Relaxed surfaces of Ag2HgSnTeSe3 (Cm)

Miller indices refer to the conventional cell with roughly a = 8.9 Å, b = 8.8 Å, c = 7.6 Å, beta = 125.1°. A slab's termination, or an adsorbate's site, needn't be the most stable one. Unless it was free, the lattice is the bulk crystal's, which may come from another functional.

A (001) slab (6 Ag, 3 Hg, 9 Se, 3 Sn and 3 Te atoms), relaxed in r2SCAN+rVV10 with the first 12 atoms held:
24
Lattice="6.0957 0 0 -0.1231 6.0945 0 0 0 31.5575" pbc="T T F"
Sn 4.525 1.539 11.931
Hg 1.439 4.564 11.934
Se 6.006 0.088 13.412
Te 2.982 3.051 13.671
Ag 1.115 1.62 15.149
Ag 4.375 4.947 15.149
Se 2.779 0.153 16.603
Se 5.875 3.313 16.603
Hg 4.475 1.588 18.146
Sn 1.343 4.658 18.143
Se 2.824 3.207 19.623
Te 6.019 0.075 19.883
Te 0.481 5.503 7.417
Se 2.28 3.739 7.557
Ag 1.436 1.614 8.851
Ag 4.388 4.626 8.851
Se 3.046 0.144 10.381
Se 5.89 3.046 10.381
Ag 1.487 1.837 21.393
Ag 4.166 4.571 21.393
Se 3.048 0.261 22.851
Se 5.774 3.042 22.851
Hg 0.503 5.481 23.692
Sn 4.783 1.287 24.559
